Relaxed structures: I-42d AgInS2(101) on R3m InSe(0001)

3 cells of AgInS2(101) on 8 of InSe(0001), with [11-1] along [10-10]; the film is strained by +1.6% and −1.2% in the plane and +0.0% along its normal. The learned potential PET-MAD placed the film on the substrate, for up to three pairs of terminations. DFT then relaxed up to 6 Å on each side of the interface, with the rest of the substrate held and the rest of the film rigid, and the same atoms of each slab alone.

The strained slab of I-42d AgInS2(101) alone (30 Ag, 30 In and 60 S atoms), relaxed in r2SCAN+rVV10:
120
Lattice="0 6.9663 0 -16.088 0 0 0 0 38.4" pbc="T T F"
S -12.49 0.433 6.766
S -7.129 2.755 6.763
S -1.767 5.076 6.762
Ag -0.745 0.135 7.384
Ag -11.472 2.456 7.383
Ag -6.108 4.779 7.383
Ag -5.149 2.144 8.094
Ag -15.874 4.466 8.094
Ag -10.51 6.788 8.094
S -15.752 1.908 8.504
S -10.39 4.229 8.503
S -5.027 6.551 8.503
In -13.631 0.594 8.91
In -8.269 2.916 8.909
In -2.906 5.238 8.909
S -8.777 0.592 9.677
S -3.414 2.914 9.677
S -14.139 5.236 9.677
In -1.353 1.69 10.335
In -12.078 4.013 10.335
In -6.715 6.335 10.335
S -12.637 1.689 10.924
S -7.274 4.011 10.924
S -1.912 6.333 10.924
Ag -10.462 0.553 11.579
Ag -5.1 2.875 11.579
Ag -15.825 5.197 11.579
S -5.703 0.49 12.28
S -0.34 2.812 12.28
S -11.066 5.134 12.28
Ag -14.253 1.664 12.898
Ag -8.89 3.986 12.898
Ag -3.528 6.308 12.898
S -9.345 1.586 13.631
S -3.983 3.908 13.631
S -14.708 6.23 13.631
In -7.232 0.438 14.224
In -1.87 2.76 14.224
In -12.595 5.082 14.224
S -2.304 0.416 14.87
S -13.029 2.739 14.87
S -7.666 5.061 14.87
In -10.947 1.564 15.515
In -5.584 3.886 15.515
In -0.222 6.208 15.515
S -6.123 1.553 16.132
S -0.761 3.875 16.132
S -11.486 6.197 16.132
Ag -3.966 0.381 16.791
Ag -14.691 2.703 16.791
Ag -9.328 5.025 16.791
S -15.275 0.315 17.486
S -9.912 2.637 17.486
S -4.55 4.96 17.486
Ag -7.737 1.489 18.104
Ag -2.375 3.811 18.104
Ag -13.1 6.133 18.104
S -2.829 1.411 18.837
S -13.555 3.733 18.837
S -8.192 6.055 18.837
In -0.716 0.263 19.43
In -11.442 2.585 19.43
In -6.079 4.907 19.43
S -11.876 0.242 20.075
S -6.513 2.564 20.075
S -1.151 4.886 20.075
In -4.431 1.389 20.721
In -15.156 3.711 20.721
In -9.794 6.033 20.721
S -15.695 1.379 21.338
S -10.333 3.701 21.338
S -4.97 6.023 21.338
Ag -13.538 0.206 21.997
Ag -8.175 2.528 21.997
Ag -2.812 4.85 21.997
S -8.759 0.141 22.692
S -3.397 2.463 22.692
S -14.122 4.785 22.692
Ag -1.221 1.314 23.31
Ag -11.947 3.636 23.31
Ag -6.584 5.958 23.31
S -12.402 1.236 24.043
S -7.039 3.558 24.043
S -1.676 5.88 24.043
In -10.289 0.088 24.636
In -4.926 2.41 24.636
In -15.651 4.732 24.636
S -5.36 0.067 25.281
S -16.085 2.389 25.281
S -10.723 4.711 25.281
In -14.003 1.214 25.927
In -8.64 3.536 25.927
In -3.278 5.859 25.927
S -9.179 1.204 26.544
S -3.817 3.526 26.544
S -14.542 5.848 26.544
Ag -7.031 0.019 27.254
Ag -1.668 2.341 27.254
Ag -12.393 4.663 27.254
S -12.992 2.276 27.905
S -7.629 4.598 27.905
S -2.266 6.921 27.905
Ag -10.715 1.4 28.578
Ag -5.352 3.722 28.578
Ag -16.077 6.044 28.578
S -5.756 1.208 29.128
S -0.393 3.53 29.128
S -11.118 5.852 29.128
In -14.483 2.202 29.921
In -9.12 4.524 29.921
In -3.758 6.846 29.921
In -7.76 0.807 30.438
In -2.397 3.13 30.438
In -13.122 5.452 30.438
S -9.666 2.269 30.709
S -4.303 4.591 30.709
S -15.028 6.913 30.709
S -2.529 1.084 31.638
S -13.254 3.406 31.638
S -7.892 5.728 31.638

The interface (30 Ag, 78 In, 60 S and 48 Se atoms), relaxed in r2SCAN+rVV10:
216
Lattice="0 6.9663 0 -16.088 0 0 0 0 64" pbc="T T F"
Se -16.083 0.006 7.145
Se -12.061 0.006 7.145
Se -8.039 0.006 7.145
Se -4.017 0.006 7.145
Se -14.072 3.489 7.145
Se -10.05 3.489 7.145
Se -6.028 3.489 7.145
Se -2.006 3.489 7.145
In -16.083 2.328 8.418
In -12.061 2.328 8.418
In -8.039 2.328 8.418
In -4.017 2.328 8.418
In -14.072 5.812 8.418
In -10.05 5.812 8.418
In -6.028 5.812 8.418
In -2.006 5.812 8.418
In -12.066 2.322 11.213
In -8.044 2.322 11.213
In -4.022 2.322 11.213
In 0 2.322 11.213
In -14.077 5.805 11.213
In -10.055 5.805 11.213
In -6.033 5.805 11.213
In -2.011 5.805 11.213
Se -12.066 0 12.484
Se -8.044 0 12.484
Se -4.022 0 12.484
Se 0 0 12.484
Se -14.077 3.483 12.484
Se -10.055 3.483 12.484
Se -6.033 3.483 12.484
Se -2.011 3.483 12.484
Se -12.066 2.322 15.588
Se -8.044 2.322 15.588
Se -4.022 2.322 15.588
Se 0 2.322 15.588
Se -14.077 5.805 15.588
Se -10.055 5.805 15.588
Se -6.033 5.805 15.588
Se -2.011 5.805 15.588
In -14.077 1.161 16.858
In -10.055 1.161 16.858
In -6.033 1.161 16.858
In -2.011 1.161 16.858
In -12.066 4.644 16.858
In -8.044 4.644 16.858
In -4.022 4.644 16.858
In 0 4.644 16.858
In -14.077 1.161 19.646
In -10.055 1.161 19.646
In -6.033 1.161 19.646
In -2.011 1.161 19.646
In -12.066 4.644 19.646
In -8.044 4.644 19.646
In -4.022 4.644 19.646
In 0 4.644 19.646
Se -12.066 2.322 20.916
Se -8.044 2.322 20.916
Se -4.022 2.322 20.916
Se 0 2.322 20.916
Se -14.077 5.805 20.916
Se -10.055 5.805 20.916
Se -6.033 5.805 20.916
Se -2.011 5.805 20.916
Se -14.077 1.161 24.02
Se -10.055 1.161 24.02
Se -6.033 1.161 24.02
Se -2.011 1.161 24.02
Se -12.066 4.644 24.02
Se -8.044 4.644 24.02
Se -4.022 4.644 24.02
Se 0 4.644 24.02
In -8.042 0.001 25.303
In -4.022 0.004 25.275
In -14.078 3.485 25.301
In -10.05 3.485 25.262
In -6.036 3.482 25.29
In -2.014 3.485 25.293
In -16.085 6.963 25.285
In -12.072 6.966 25.284
In -4.04 0.027 28.049
In -10.038 3.494 28.023
In -12.11 0.014 28.07
In -8.056 0.011 28.104
In -14.104 3.474 28.105
In -6.059 3.504 28.082
In -2.036 3.498 28.083
In -0.002 6.951 28.069
Se -10.103 1.187 29.299
Se -2.007 1.153 29.314
Se -12.03 4.63 29.31
Se -4.056 4.689 29.323
Se -14.107 1.157 29.379
Se -6.027 1.177 29.358
Se -8.071 4.649 29.361
Se -0.031 4.637 29.367
S -8.312 0.809 32.079
S -3.007 3.096 32.09
S -13.823 5.505 32.052
S -12.177 1.786 32.842
S -6.801 4.074 32.9
S -1.504 6.325 32.872
In -12.098 4.196 33.025
In -1.381 1.75 33.179
In -6.69 6.465 33.214
In -10.111 0.76 33.711
In -4.75 3.045 33.775
In -15.532 5.315 33.763
S -15.811 2.933 34.511
S -10.499 5.349 34.457
S -5.08 0.686 34.583
Ag -8.264 4.121 34.943
Ag -13.533 1.716 34.953
Ag -2.829 6.42 34.988
S -9.124 1.833 35.739
S -14.493 6.435 35.74
S -3.736 4.148 35.767
Ag -6.947 0.715 36.34
Ag -1.531 3.047 36.311
Ag -12.267 5.359 36.311
S -2.014 0.626 37.096
S -12.749 2.93 37.077
S -7.391 5.248 37.08
In -10.64 1.794 37.689
In -5.277 4.116 37.689
In -16.002 6.438 37.689
S -5.711 1.772 38.334
S -0.348 4.094 38.334
S -11.074 6.417 38.334
In -3.629 0.598 38.98
In -14.354 2.92 38.98
In -8.991 5.242 38.98
S -14.893 0.587 39.597
S -9.53 2.909 39.597
S -4.168 5.231 39.597
Ag -7.373 1.737 40.255
Ag -2.01 4.059 40.255
Ag -12.736 6.381 40.255
S -2.594 1.671 40.951
S -13.32 3.993 40.951
S -7.957 6.315 40.951
Ag -0.419 0.523 41.568
Ag -11.145 2.845 41.568
Ag -5.782 5.167 41.568
S -11.599 0.445 42.301
S -6.237 2.767 42.301
S -0.874 5.089 42.301
In -4.124 1.619 42.895
In -14.849 3.941 42.895
In -9.486 6.263 42.895
S -15.283 1.598 43.54
S -9.92 3.92 43.54
S -4.558 6.242 43.54
In -13.201 0.423 44.186
In -7.838 2.745 44.186
In -2.475 5.067 44.186
S -8.377 0.412 44.803
S -3.015 2.734 44.803
S -13.74 5.057 44.803
Ag -0.857 1.562 45.461
Ag -11.582 3.884 45.461
Ag -6.22 6.206 45.461
S -12.166 1.496 46.156
S -6.804 3.819 46.156
S -1.441 6.141 46.156
Ag -9.991 0.348 46.774
Ag -4.629 2.67 46.774
Ag -15.354 4.992 46.774
S -5.083 0.27 47.507
S -15.809 2.592 47.507
S -10.446 4.914 47.507
In -13.696 1.444 48.1
In -8.333 3.766 48.1
In -2.97 6.088 48.1
S -8.767 1.423 48.745
S -3.405 3.745 48.745
S -14.13 6.067 48.745
In -6.685 0.248 49.391
In -1.322 2.57 49.391
In -12.048 4.892 49.391
S -1.861 0.238 50.008
S -12.587 2.56 50.008
S -7.224 4.882 50.008
Ag -10.429 1.387 50.667
Ag -5.066 3.709 50.667
Ag -15.792 6.031 50.667
S -5.651 1.322 51.362
S -0.288 3.644 51.362
S -11.013 5.966 51.362
Ag -3.475 0.173 51.98
Ag -14.201 2.495 51.98
Ag -8.838 4.817 51.98
S -14.687 0.1 52.724
S -9.324 2.422 52.724
S -3.961 4.745 52.724
In -7.194 1.313 53.288
In -1.831 3.636 53.288
In -12.556 5.958 53.288
S -2.204 1.268 53.918
S -12.929 3.59 53.918
S -7.567 5.912 53.918
In -0.111 0.142 54.723
In -10.836 2.464 54.723
In -5.474 4.786 54.723
S -11.28 0.022 55.167
S -5.918 2.344 55.167
S -0.555 4.666 55.167
Ag -3.96 0.629 55.499
Ag -14.685 2.951 55.499
Ag -9.322 5.273 55.499
Ag -13.342 0.458 56.251
Ag -7.98 2.78 56.251
Ag -2.617 5.102 56.251
S -15.532 1.087 56.863
S -10.169 3.409 56.863
S -4.806 5.731 56.863

The strained slab of I-42d AgInS2(101) alone (30 Ag, 30 In and 60 S atoms), relaxed in r2SCAN+rVV10:
120
Lattice="0 6.9663 0 -16.088 0 0 0 0 38.4" pbc="T T F"
S -8.425 0.794 6.771
S -3.064 3.116 6.77
S -13.789 5.44 6.771
S -6.856 4.118 7.65
S -12.218 1.798 7.65
S -1.494 6.443 7.651
In -1.442 1.872 7.979
In -12.166 4.195 7.98
In -6.804 6.515 7.98
In -10.146 0.776 8.484
In -4.784 3.098 8.484
In -15.51 5.42 8.484
S -5.141 0.737 9.297
S -15.866 3.058 9.297
S -10.504 5.381 9.299
Ag -13.619 1.847 9.731
Ag -8.257 4.17 9.731
Ag -2.894 6.492 9.732
S -9.13 1.858 10.505
S -3.768 4.179 10.505
S -14.493 6.501 10.505
Ag -6.972 0.705 11.089
Ag -1.609 3.027 11.089
Ag -12.335 5.348 11.09
S -2.021 0.617 11.865
S -12.746 2.939 11.865
S -7.383 5.261 11.865
In -10.642 1.786 12.455
In -5.279 4.108 12.455
In -16.004 6.43 12.455
S -5.713 1.764 13.101
S -0.35 4.086 13.101
S -11.076 6.408 13.101
In -3.631 0.59 13.746
In -14.356 2.912 13.746
In -8.993 5.234 13.746
S -14.895 0.579 14.363
S -9.533 2.901 14.363
S -4.17 5.223 14.363
Ag -7.375 1.728 15.022
Ag -2.012 4.051 15.022
Ag -12.738 6.373 15.022
S -2.596 1.663 15.717
S -13.322 3.985 15.717
S -7.959 6.307 15.717
Ag -0.421 0.515 16.335
Ag -11.146 2.837 16.335
Ag -5.784 5.159 16.335
S -11.601 0.437 17.068
S -6.239 2.759 17.068
S -0.876 5.081 17.068
In -4.126 1.611 17.661
In -14.851 3.933 17.661
In -9.488 6.255 17.661
S -15.285 1.589 18.306
S -9.922 3.912 18.306
S -4.56 6.234 18.306
In -13.203 0.415 18.952
In -7.84 2.737 18.952
In -2.478 5.059 18.952
S -8.379 0.404 19.569
S -3.017 2.726 19.569
S -13.742 5.048 19.569
Ag -0.859 1.554 20.228
Ag -11.584 3.876 20.228
Ag -6.222 6.198 20.228
S -12.168 1.488 20.923
S -6.806 3.811 20.923
S -1.443 6.133 20.923
Ag -9.993 0.34 21.541
Ag -4.631 2.662 21.541
Ag -15.356 4.984 21.541
S -5.085 0.262 22.274
S -15.811 2.584 22.274
S -10.448 4.906 22.274
In -13.698 1.436 22.867
In -8.335 3.758 22.867
In -2.972 6.08 22.867
S -8.769 1.415 23.512
S -3.406 3.737 23.512
S -14.132 6.059 23.512
In -6.687 0.24 24.158
In -1.324 2.562 24.158
In -12.05 4.884 24.158
S -1.863 0.229 24.775
S -12.589 2.552 24.775
S -7.226 4.874 24.775
Ag -10.431 1.379 25.434
Ag -5.069 3.701 25.434
Ag -15.794 6.023 25.434
S -5.653 1.314 26.129
S -0.29 3.636 26.129
S -11.015 5.958 26.129
Ag -3.477 0.165 26.747
Ag -14.203 2.487 26.747
Ag -8.84 4.809 26.747
S -14.689 0.092 27.49
S -9.326 2.414 27.49
S -3.963 4.737 27.49
In -7.196 1.305 28.055
In -1.833 3.627 28.055
In -12.558 5.95 28.055
S -2.206 1.26 28.685
S -12.931 3.582 28.685
S -7.569 5.904 28.685
In -0.113 0.134 29.49
In -10.838 2.456 29.49
In -5.476 4.778 29.49
S -11.282 0.014 29.934
S -5.92 2.336 29.934
S -0.557 4.658 29.934
Ag -3.962 0.621 30.266
Ag -14.687 2.943 30.266
Ag -9.324 5.265 30.266
Ag -13.345 0.45 31.018
Ag -7.982 2.772 31.018
Ag -2.619 5.094 31.018
S -15.534 1.079 31.63
S -10.171 3.401 31.63
S -4.809 5.723 31.63
